Relaxed point defects in TaPd2 (I4/mmm)

Each is one defect in a periodic cell, named by the atoms that it adds and removes. Nearby atoms may have rearranged, and its site needn't be the most stable one. Unless it was free, the lattice is the bulk crystal's, which may come from another functional.

One Ta vacancy (Pd32Ta15), relaxed in r2SCAN:
47
Lattice="6.7078 6.7078 0 -6.7078 6.7078 0 0 -6.7078 8.4203" pbc="T T T"
Ta 0 3.269 0
Ta -3.354 3.354 0
Ta 3.354 3.354 0
Ta -3.439 6.708 0
Ta 0 6.708 0
Ta 3.439 6.708 0
Ta 0 10.147 0
Pd -1.689 1.689 1.366
Pd 1.689 1.689 1.366
Pd -5.019 5.019 1.366
Pd -1.669 5.039 1.361
Pd 1.669 5.039 1.361
Pd 5.019 5.019 1.366
Pd -1.669 8.377 1.361
Pd 1.669 8.377 1.361
Pd -3.354 3.354 2.844
Pd 0 3.354 2.843
Pd 3.354 3.354 2.844
Pd -3.354 6.708 2.843
Pd 0 6.708 2.822
Pd 3.354 6.708 2.843
Pd 0 10.062 2.843
Pd 0 0 2.897
Ta -1.674 -1.674 4.21
Ta 1.674 -1.674 4.21
Ta -1.674 1.674 4.21
Ta 1.674 1.674 4.21
Ta -1.674 5.034 4.21
Ta 1.674 5.034 4.21
Ta -1.674 8.381 4.21
Ta 1.674 8.381 4.21
Pd 0 6.708 5.523
Pd 0 -3.354 5.577
Pd -3.354 0 5.577
Pd 0 0 5.599
Pd 3.354 0 5.577
Pd -3.354 3.354 5.576
Pd 0 3.354 5.577
Pd 3.354 3.354 5.576
Pd -1.669 -1.669 7.06
Pd 1.669 -1.669 7.06
Pd -5.019 1.689 7.055
Pd -1.669 1.669 7.06
Pd 1.669 1.669 7.06
Pd 5.019 1.689 7.055
Pd -1.689 5.019 7.055
Pd 1.689 5.019 7.055
